Relaxed crystal structures

Zr3N4 (Pnma), no spin, relaxed in r2SCAN:
{"group": "Pnma", "cell": {"a": 9.198, "b": 3.189, "c": 11.277}, "sites": [["Zr", "4c", 0.7454, 0.25, 0.6509], ["Zr", "4c", 0.4315, 0.25, 0.1139], ["Zr", "4c", 0.4019, 0.25, 0.606], ["N", "4c", 0.2275, 0.25, 0.2013], ["N", "4c", 0.1566, 0.25, 0.4807], ["N", "4c", 0.4896, 0.25, 0.7903], ["N", "4c", 0.4278, 0.25, 0.4117]]}

ZrMoN2 (P63/mmc), no spin, relaxed in r2SCAN:
{"group": "P6_3/mmc", "cell": {"a": 2.92, "c": 11.905}, "sites": [["Zr", "2a", 0, 0, 0], ["Mo", "2b", 0, 0, 0.25], ["N", "4f", "1/3", "2/3", 0.1402]]}

ZrTiNbN4 (Amm2), relaxed in r2SCAN:
{"group": "Amm2", "cell": {"a": 10.064, "b": 3.012, "c": 9.962}, "sites": [["Zr", "2a", 0, 0, 0.1143], ["Zr", "2b", 0.5, 0, 0.8754], ["Ti", "4c", 0.1767, 0, 0.3695], ["Nb", "4c", 0.3152, 0, 0.6256], ["N", "4c", 0.2455, 0, -0.0079], ["N", "2a", 0, 0, 0.4547], ["N", "2b", 0.5, 0, 0.5359], ["N", "4c", 0.3688, 0, 0.2691], ["N", "4c", 0.1313, 0, 0.7237]]}
